Relaxed structures: amorphous Ge20Sb20Te38S22

A learned potential made each cell by melting and quenching, and DFT then relaxed it at 0 K.

A cell of the glass, with its volume free (20 Ge, 22 S, 20 Sb and 38 Te atoms), relaxed in r2SCAN+rVV10:
100
Lattice="14.6258 0 0 0 14.6258 0 0 0 14.6258" pbc="T T T"
S 12.684 5.695 0.048
Ge 3.572 2.612 0.122
Ge 13.86 11.125 0.115
Te 8.557 8.358 0.229
Te 7.953 4.609 0.482
Ge 12.585 7.809 0.797
S 10.79 11.637 0.939
S 5.593 1.644 1.119
Te 0.067 2.543 1.204
Te 0.258 8.909 1.354
Sb 1.708 13.585 1.759
Ge 13.075 4.452 1.886
Te 3.89 4.935 2.035
Sb 8.685 12.193 2.057
Te 9.211 0.37 2.175
Te 10.699 7.937 2.595
Sb 6.303 3.697 2.718
Sb 2.905 11.101 2.711
Sb 5.428 7.726 2.849
Te 5.404 12.303 3.105
Te 13.755 12.711 3.147
Te 11.013 3.666 3.228
Te 3.365 0.663 3.41
Sb 12.403 1.1 3.491
Te 14.524 5.831 3.561
Sb 1.651 3.11 3.729
Te 7.474 6.3 4.214
Te 6.486 10.057 4.321
Ge 12.498 7.392 4.475
Te 3.407 7.169 4.834
S 10.915 11.065 4.948
Sb 8.933 0.072 4.995
Te 14.398 9.06 5.346
Ge 13.106 11.402 5.318
Te 14.476 1.693 5.438
Te 2.339 11.539 5.444
S 11.242 0.443 5.608
Te 7.905 2.621 5.807
Ge 13.24 4.268 6.07
Te 3.539 3.156 6.244
Ge 5.578 5.819 6.205
Sb 3.101 0.378 6.267
S 5.468 14.244 6.267
Sb 4.059 9.488 6.481
Te 11.414 6.493 6.647
S 8.735 8.994 6.778
S 13.644 12.719 7.058
Te 0.844 5.375 7.219
Sb 9.913 11.108 7.206
Ge 6.526 1.192 7.479
Te 6.341 11.451 7.791
S 5.969 7.272 8.039
Sb 13.979 7.634 7.981
S 10.479 2.792 8.433
Ge 12.731 3.318 8.437
S 11.697 9.904 8.367
Ge 7.273 9.065 8.484
Te 1.95 9.177 8.529
Ge 12.862 11.727 8.922
Ge 8.858 4.415 8.999
Te 8.21 14.487 9.03
Te 5.008 2.23 9.302
S 13.466 1.374 9.424
Te 4.435 12.551 9.474
Sb 1.242 1.788 9.713
S 3.284 5.418 9.872
S 11.472 13.194 9.916
Te 10.489 6.359 10.18
Sb 3.839 7.851 10.343
S 8.356 9.1 10.389
Ge 12.51 4.719 10.494
S 1.821 14.151 10.601
Sb 6.074 0.053 10.825
Ge 10.156 1.636 10.767
Te 14.47 11.095 10.772
Te 14.256 6.599 11.131
S 8.363 3.299 11.176
Ge 1.761 5.085 11.418
S 6.117 6.658 11.793
Te 4.369 10.86 11.815
S 1.158 2.985 11.892
Sb 12.311 12.569 12.18
Sb 8.541 12.239 12.333
Te 11.787 3.23 12.546
Ge 9.597 4.909 12.482
Sb 6.73 8.927 12.514
Sb 2.19 8.298 12.75
Ge 1.338 13.749 12.82
S 4.865 3.498 12.86
Te 12.134 9.091 13.158
Te 9.889 14.519 13.246
Te 13.665 0.14 13.349
S 2.478 5.856 13.422
Sb 6.922 2.332 13.718
S 1.323 11.601 13.71
Ge 5.129 5.811 13.826
Ge 9.942 10.392 13.902
Te 3.538 14.383 14.022
Te 4.311 9.045 14.438
Te 6.81 12.218 14.531

A cell of the glass, with its volume free (20 Ge, 22 S, 20 Sb and 38 Te atoms), relaxed in r2SCAN+rVV10:
100
Lattice="14.8633 0 0 0 14.8633 0 0 0 14.8633" pbc="T T T"
Te 8.166 5.919 0.033
Te 4.886 8.39 0.173
S 5.474 0.223 0.403
Ge 1.115 12.16 0.654
Te 2.788 6.607 0.782
S 11.854 4.693 0.87
Ge 3.67 1.609 0.956
Te 12.559 8.946 0.973
Te 8.841 2.04 1.053
Sb 7.879 13.105 1.266
Sb 12.429 13.102 1.448
Ge 9.74 4.526 1.55
Te 9.354 10.725 1.736
Sb 2.791 9.261 1.803
Te 1.165 3.777 2.026
Te 5.327 3.373 2.061
Te 12.741 0.965 2.203
S 2.365 0.659 2.602
Sb 13.334 5.846 2.563
S 0.944 12.178 2.903
S 4.499 12.314 2.887
Ge 11.339 7.632 2.978
Ge 6.043 14.04 3.027
Ge 2.718 13.485 3.442
S 9.527 13.953 3.59
S 9.37 4.705 3.727
Sb 2.663 5.52 3.7
Sb 8.591 7.074 3.998
Te 5.018 8.298 4.156
Sb 10.509 11.632 4.156
Sb 10.713 1.119 4.329
Sb 0.254 2.344 4.341
S 12.411 9.223 4.301
S 0.801 7.072 4.354
Te 12.972 4.199 4.92
Te 6.075 5.936 5.072
Te 4.532 2.581 5.207
S 8.532 10.544 5.159
Ge 6.831 13.834 5.511
S 2.491 13.915 5.642
Te 7.604 1.571 5.705
Sb 2.939 9.354 5.846
Ge 4.53 0.021 6.036
Te 2.081 3.583 6.192
Ge 0.077 5.956 6.302
Ge 11.869 8.618 6.382
Te 9.811 7.035 6.55
Te 14.232 0.293 6.919
Sb 11.395 0.071 7.08
Te 4.811 10.979 7.081
Ge 9 10.947 7.313
S 13.539 7.557 7.415
Te 0.495 11.082 7.473
Te 11.601 10.961 7.594
Te 2.716 7.277 7.795
Te 10.647 2.702 7.885
Te 8.069 13.293 7.87
S 6.616 7.82 8.307
Te 4.296 0.813 8.549
Sb 7.043 1.745 8.535
Te 6.581 4.514 8.509
Sb 2.766 12.31 8.702
Ge 8.036 9.4 8.994
Sb 0.751 8.906 9.257
Ge 14.625 0.789 9.483
S 0.279 2.976 9.506
S 9.672 8.321 10.089
Sb 5.061 8.138 10.201
Ge 11.076 2.203 10.376
Te 6.317 10.852 10.395
S 9.937 12.009 10.463
Te 12.504 0.114 10.781
Te 2.52 10.49 10.895
Te 1.213 14.105 10.965
Sb 7.678 5.014 11.103
Ge 3.461 0.723 11.335
Ge 10.434 10.04 11.318
Ge 14.521 3.721 11.533
Te 0.788 6.063 11.512
Te 11.966 4.322 11.599
Te 9.052 1.336 11.822
S 6.254 6.829 11.949
Te 12.892 9.658 11.885
S 4.881 13.798 11.881
Sb 6.087 2.883 12.31
Sb 8.11 12.078 12.301
Te 3.776 4.361 12.897
S 9.161 10.054 13.185
Ge 2.745 1.991 13.465
Sb 11.925 7.543 13.493
Te 0.115 2.256 13.612
Sb 10.974 1.492 14.017
Te 14.604 6.793 13.96
Ge 4.578 13.413 14.039
Te 10.815 13.578 14.037
S 2.379 13.639 14.38
Te 6.077 11.353 14.65
S 14.155 13.001 14.573
Ge 6.862 3.585 14.779
S 1.4 10.105 14.785

A cell of the glass, with its volume free (20 Ge, 22 S, 20 Sb and 38 Te atoms), relaxed in r2SCAN+rVV10:
100
Lattice="14.6501 0 0 0 14.6501 0 0 0 14.6501" pbc="T T T"
Sb 13.625 8.199 0.094
Sb 14.358 3.093 0.299
Sb 2.253 4.549 0.405
S 11.041 2.133 0.534
Te 7.831 8.199 0.544
Ge 3.851 0.42 0.792
Te 11.578 6.359 0.882
S 4.72 10.908 1.17
Sb 10.949 13.537 1.288
Te 1.518 13.841 1.427
Te 11.164 10.709 1.734
Ge 13.539 5.047 2.021
Sb 6.691 12.124 2.119
Te 3.41 2.692 2.246
Te 0.568 7.093 2.217
S 8.991 4.274 2.382
Sb 7.044 2.385 2.466
Sb 0.486 1.501 2.62
Ge 10.631 2.462 2.898
Te 5.712 6.014 2.896
Te 5.294 14.442 2.996
S 8.875 0.817 3.089
Te 12.657 14.509 3.319
Te 14.639 10.45 3.602
Ge 7.013 9.516 3.809
Ge 9.613 10.137 3.834
Te 4.015 8.064 4.322
S 10.91 8.245 4.296
Te 12.599 4.951 4.521
Sb 0.837 13.075 4.55
Ge 2.372 10.172 4.552
Te 2.026 4.986 4.833
S 3.188 12.202 4.818
Ge 5.975 5.297 5.36
S 10.138 11.817 5.358
S 6.423 11.089 5.457
Te 5.465 2.77 5.558
Sb 9.987 0.457 5.699
Sb 0.29 6.985 5.925
Te 2.54 0.844 6.018
Te 13.208 2.706 5.963
Ge 7.422 8.239 5.996
S 8.087 5.977 6.09
S 7.688 14.205 6.25
Te 9.369 3.078 6.531
Ge 11.026 8.351 6.491
Ge 8.195 11.94 6.48
Te 2.374 8.832 6.837
Sb 1.196 3.248 6.929
S 0.213 12.523 6.993
S 9.088 9.097 7.328
Sb 4.377 5.914 7.447
Te 13.02 9.758 7.363
S 11.432 6.401 7.51
Ge 7.035 2.406 7.638
Ge 1.279 14.207 7.901
Te 5.938 8.17 8.261
Te 11.161 14.59 8.353
Te 0.404 5.914 8.573
Ge 8.105 6.397 8.55
Sb 6.658 14.377 8.681
S 14.544 1.132 8.757
Te 7.8 11.6 9.018
Te 6.252 4.464 9.169
Sb 12.845 7.56 9.323
S 2.792 13.532 9.41
S 3.332 2.684 9.597
Sb 11.045 3.859 9.66
Sb 11.648 11.573 9.716
Ge 9.041 0.225 9.813
S 0.901 9.393 9.98
S 13.832 12.595 10.281
Ge 3.134 0.75 10.633
S 3.502 6.157 10.801
Ge 13.88 0.927 10.951
Te 8.954 2.547 11.087
Te 9.116 8.032 11.062
Te 13.333 3.518 11.331
Ge 2.252 4.134 11.267
Ge 14.412 10.697 11.364
S 12.316 9.889 11.541
Te 5.538 0.373 11.626
Te 10.977 5.991 11.577
Te 9.823 13.14 11.655
Sb 2.293 8.491 12.034
Te 5.59 10.387 11.969
Sb 11.582 0.589 12.507
Te 1.367 0.724 12.545
Ge 5.019 5.73 12.565
Te 0.226 6.612 12.726
S 3.755 3.729 13.188
Sb 4.859 12.835 13.39
Te 9.723 9.286 13.53
Te 1.144 10.765 13.537
Te 12.994 13.356 14.02
Te 7.492 13.166 14.333
Ge 5.612 9.355 14.368
S 7.255 2.272 14.644
Sb 9.231 3.739 14.603
Te 3.85 7.453 14.593

A cell of the glass, with its volume free (20 Ge, 22 S, 20 Sb and 38 Te atoms), relaxed in r2SCAN+rVV10:
100
Lattice="14.6361 0 0 0 14.6361 0 0 0 14.6361" pbc="T T T"
Sb 11.888 10.936 0.041
Te 12.451 5.303 0.172
Sb 12.693 1.755 0.439
Sb 3.804 10.523 0.401
Sb 4.038 6.723 0.681
S 1.243 7.635 0.727
S 11.693 14.149 0.808
Te 8.352 9.623 0.879
Te 6.794 5.785 1.067
Te 5.995 11.98 1.546
Sb 8.192 0.651 1.599
Sb 4.146 1.485 1.649
Sb 0.236 4.652 1.611
Sb 10.857 3.466 1.839
S 4.399 8.725 2.044
Te 12.616 8.919 2.088
Te 1.702 11.577 2.142
Ge 0.694 9.2 2.249
Te 14.252 2.1 2.806
Sb 7.165 7.957 2.89
Te 3.321 5.075 2.953
Te 6.514 2.402 3.118
Te 4.274 13.608 3.062
Sb 11.963 13.872 3.234
S 10.29 12.004 3.316
Te 9.679 6.681 3.542
S 14.123 5.732 3.696
Te 9.937 1.154 3.79
Ge 11.469 10.281 4.124
S 1.493 8.624 4.271
Ge 1.511 6.402 4.364
S 13.394 11.119 4.947
Te 1.086 13.815 4.861
Te 2.782 2.572 5.321
Sb 5.399 0.768 5.528
Sb 8.419 4.433 5.529
Te 4.457 11.02 5.455
Te 5.622 6.207 5.557
Sb 10.229 8.424 5.723
Te 7.641 13.514 5.674
S 10.852 3.461 5.942
Te 7.702 9.662 5.959
Sb 14.256 1.042 6.429
S 12.061 14.38 6.402
Ge 2.658 12.504 6.538
S 1.799 6.131 6.579
Ge 12.668 12.261 6.734
Sb 3.706 4.563 6.998
Te 6.785 2.622 7.363
S 9.043 5.908 7.447
Ge 8.767 0.677 7.459
Te 13.626 7.954 7.544
S 10.838 11.205 7.479
Ge 6.119 12.245 7.649
Sb 6.558 7.752 7.826
S 1.498 11.015 7.796
Ge 10.779 4.51 7.861
Te 4.08 14.137 8.007
Te 4.373 9.387 8.392
Ge 14.374 12.166 8.471
Ge 12.736 5.775 8.679
Te 0.441 0.021 9.012
Te 0.037 4.003 8.959
Sb 11.789 9.538 9.104
Te 7.409 14.413 9.635
Te 9.818 2.964 9.734
Ge 12.509 0.962 9.871
Te 8.161 10.221 9.91
S 13.415 11.039 10.154
Te 4.548 5.784 10.418
Ge 1.646 6.512 10.483
Sb 9.427 12.693 10.53
S 12.104 6.443 10.703
Ge 4.316 8.375 10.879
S 4.8 11.905 10.917
Te 13.632 2.97 11.329
Te 1.881 9.213 11.432
S 1.56 12.757 11.407
S 4 0.537 11.466
Te 8.417 6.377 11.721
S 6.687 2.968 11.767
Sb 10.921 4.551 11.83
Ge 6.607 11.02 11.843
Te 12.343 14.043 12.092
Ge 1.842 1.545 12.169
S 0.914 5.772 12.511
Ge 6.119 5.086 12.625
Ge 3.614 13.038 12.651
Te 11.245 8.99 12.788
Ge 5.061 1.943 12.864
Te 5.846 8.813 13.041
Ge 0.014 13.165 12.974
Te 8.266 12.565 13.142
Ge 0.133 7.864 13.156
Te 3.198 3.554 13.575
S 14.171 11.082 13.739
Sb 9.45 7.275 14.255
Te 9.009 2.706 14.441
Te 1.25 0.224 14.506
S 5.61 0.527 14.542

A cell of the glass, with its volume free (20 Ge, 22 S, 20 Sb and 38 Te atoms), relaxed in r2SCAN+rVV10:
100
Lattice="14.6215 0 0 0 14.6215 0 0 0 14.6215" pbc="T T T"
Te 11.901 6.191 0.079
S 0.804 0.117 0.167
S 8.658 3.684 0.272
Sb 5.57 2.517 0.453
Sb 1.373 11.106 0.451
Te 6.589 11.063 0.514
S 3.185 2.183 1.016
S 12.264 0.114 1.291
Sb 11.703 3.684 1.341
S 8.245 7.071 1.329
Sb 1.754 7.039 1.445
Ge 8.885 10.5 1.717
Sb 12.749 8.36 1.771
Ge 14.285 0.847 1.971
Ge 8.209 4.952 2.11
Te 2.945 9.557 2.297
Te 6.229 0.646 2.514
Te 14.351 3.432 2.523
S 6.016 4.605 2.641
Ge 3.726 1.078 2.919
Sb 5.429 7.065 2.879
S 14.461 6.952 3.053
Ge 8.808 8.406 3.106
Te 9.871 12.381 3.268
S 2.715 13.747 3.388
Te 9.725 1.461 3.472
Te 14.432 11.637 3.546
Sb 10.147 4.221 3.836
S 3.165 6.397 3.781
Ge 0.529 14.109 3.827
Te 11.165 7.901 4.111
Te 6.156 11.534 4.153
Te 3.222 2.965 4.624
Ge 1.918 8.301 4.731
Te 7.338 7.537 5.027
Sb 12.146 11.024 5.172
Te 13.149 2.874 5.603
Ge 8.376 12.407 5.563
S 4.017 8.818 5.855
Ge 14.278 0.483 5.952
Sb 8.576 1.063 6.104
Te 7.472 3.702 6.145
Te 5.849 0.006 6.239
Ge 4.677 10.92 6.187
Ge 5.153 2.475 6.335
Te 12.096 13.704 6.338
S 9.55 10.642 6.675
S 2.927 12.285 6.721
Te 14.257 9.965 7.07
Te 1.752 6.515 7.335
Sb 1.425 3.632 7.361
S 1.171 0.586 7.63
Te 10.507 6.02 7.608
Te 11.286 2.126 7.863
Sb 13.676 7.291 7.91
S 5.896 10.474 8.01
S 6.852 6.613 8.41
Te 4.143 3.552 8.451
Sb 4.516 8.464 8.509
Ge 8.852 7.878 8.62
Sb 9.795 13.643 8.802
Ge 12.875 11.732 8.861
Ge 2.664 11.87 8.937
Sb 8.962 10.824 9.109
Sb 9.486 3.935 9.159
S 2.467 9.684 9.361
Te 14.02 3.872 9.496
Sb 14.483 0.696 9.872
Te 7.778 0.453 10.141
S 4.412 12.668 10.083
Sb 4.396 0.513 10.229
Te 11.341 9.987 10.429
Te 0.504 12.402 10.38
S 11.55 13.689 10.507
Te 3.038 5.739 10.573
Ge 6.785 6.832 10.635
Te 13.969 7.783 10.712
S 8.834 7.6 11.011
S 5.487 8.657 11.036
Ge 0.515 5.521 11.192
Te 2.035 1.346 11.57
Te 10.981 4.296 11.642
Ge 10.801 1.151 11.692
Te 6.656 4.462 11.651
Sb 3.071 8.6 12.288
Te 7.376 11.333 12.495
Ge 7.598 13.958 12.507
S 12.982 1.424 12.593
Ge 10.818 12.072 12.597
Te 5.171 0.207 13.146
Sb 3.565 4.574 13.11
Sb 8.966 5.552 13.195
Te 3.478 11.28 13.203
S 13.168 12.295 13.207
Te 0.705 4.739 13.664
Te 9.607 0.047 13.988
Te 0.326 8.699 13.988
Ge 13.364 14.344 13.973
Te 4.536 7.009 14.234
Te 10.539 9.815 14.514

A cell of the glass, with its volume free (20 Ge, 22 S, 20 Sb and 38 Te atoms), relaxed in r2SCAN+rVV10:
100
Lattice="14.6378 0 0 0 14.6378 0 0 0 14.6378" pbc="T T T"
Ge 3.449 4.353 0.178
Sb 12.778 3.095 0.507
Sb 6.589 6.852 0.54
S 7.032 1.865 0.72
Ge 12.769 6.845 0.669
Te 10.745 0.193 0.777
Te 4.396 10.907 0.763
Sb 1.938 0.859 1.042
Ge 8.123 14.619 1.065
Ge 11.09 12.291 1.367
Te 1.153 3.536 1.519
S 13.37 12.218 1.498
Te 3.926 6.753 1.607
Sb 0.654 9.132 1.794
Te 7.82 9.728 1.947
S 0.21 6.711 1.981
Te 4.758 13.317 2.046
S 11.386 9.195 2.167
Te 7.889 5.225 2.493
Te 11.739 4.562 2.664
S 4.685 3.054 2.845
Ge 7.046 2.635 2.933
Ge 9.191 11.668 3.012
S 1.631 12.629 3.275
Ge 13.209 9.344 3.527
Ge 14.019 12.707 3.587
Te 7.947 13.927 3.629
Sb 9.663 8.266 3.71
Ge 4.956 5.372 3.752
S 13.52 0.082 4.337
Sb 13.966 5.216 4.338
Ge 5.572 12.086 4.298
Te 3.35 10.181 4.414
S 1.766 1.301 4.655
S 10.405 1.945 4.703
Sb 11.099 14.237 4.827
S 13.161 11.149 4.92
Ge 2.26 13.823 5.12
Sb 3.852 2.471 5.244
Te 2.595 4.949 5.241
Te 12.554 7.557 5.339
Te 9.632 10.626 5.378
Te 4.843 8.106 5.578
S 4.371 13.559 5.779
Te 9.689 5.407 6.557
Te 7.273 1.461 6.837
Te 13.503 3.618 6.832
S 1.105 12.854 6.785
Sb 10.83 2.709 7.007
Sb 7.21 9.03 6.976
Sb 2.855 11.128 7.114
Te 1.116 8.731 7.165
Te 5.629 5.067 7.499
S 6.376 11.234 7.626
Te 11.251 14.139 7.664
S 3.256 2.044 8.225
Ge 5.427 2.57 8.296
Ge 11.915 6.175 8.443
Sb 8.304 13.937 8.51
Ge 3.129 7.277 8.606
Sb 8.151 4.62 8.798
S 1.541 5.608 8.843
Ge 14.346 0.524 9.141
Te 13.219 11.248 9.132
S 10.254 8.021 9.167
S 6.432 8.267 9.26
Ge 0.159 9.22 9.569
Te 5.439 13.815 9.801
Sb 2.784 3.921 10.095
Sb 6.132 10.883 10.155
Te 11.207 4.214 10.258
S 8.963 0.712 10.433
Sb 8.317 7.077 10.412
S 5.955 2.894 10.468
Te 8.958 11.139 10.612
Te 1.539 13.477 10.611
Te 13.572 7.243 10.709
Te 0.273 2.719 10.807
Te 2.459 9.547 10.758
Te 12.459 0.131 11.14
Ge 11.452 8.955 11.116
Sb 6.796 0.84 11.621
Sb 4.679 6.464 11.615
Sb 13.774 12.348 11.692
Ge 1.439 0.867 12.304
Ge 11.226 5.114 12.681
Sb 9.768 12.994 12.696
Te 2.198 5.701 12.788
Te 5.294 8.876 12.896
Te 6.467 4.875 13.143
Te 10.35 7.481 13.183
Te 3.685 1.455 13.446
Ge 2.144 8.889 13.425
S 13.364 5.02 13.597
Te 13.938 9.013 13.937
S 0.12 0.327 14.015
Te 10.006 3.329 14.042
S 10.893 11.211 14.031
Te 7.259 12.809 14.031
Te 2.069 11.613 14.132
